Relaxed crystal structures

Mn6Fe7 (C2/m), relaxed in r2SCAN:
{"group": "C2/m", "cell": {"a": 16.907, "b": 2.968, "c": 6.488, "beta": 94.75}, "sites": [["Mn", "4i", 0.1509, 0, 0.2347], ["Mn", "4i", 0.388, 0, 0.0755], ["Mn", "4i", 0.4693, 0, 0.6948], ["Fe", "2a", 0, 0, 0], ["Fe", "4i", 0.0865, 0, 0.612], ["Fe", "4i", 0.2309, 0, 0.8497], ["Fe", "4i", 0.3046, 0, 0.4455]]}

Fe13Co2 (C2/m), relaxed in r2SCAN:
{"group": "C2/m", "cell": {"a": 12.072, "b": 4.029, "c": 7.426, "beta": 105.92}, "sites": [["Fe", "2a", 0, 0, 0], ["Fe", "4i", 0.0681, 0, 0.3991], ["Fe", "4i", 0.1313, 0, 0.7981], ["Fe", "4i", 0.2677, 0, 0.6049], ["Fe", "4i", 0.3318, 0, 0.999], ["Fe", "4i", 0.3981, 0, 0.3991], ["Fe", "4i", 0.469, 0, 0.8014], ["Co", "4i", 0.1998, 0, 0.1993]]}

Co2Ge (Pnma), no spin, relaxed in r2SCAN:
{"group": "Pnma", "cell": {"a": 4.956, "b": 3.751, "c": 7.176}, "sites": [["Co", "4c", 0.0445, 0.25, 0.2201], ["Co", "4c", 0.1715, 0.25, 0.5654], ["Ge", "4c", 0.2004, 0.25, 0.8937]]}
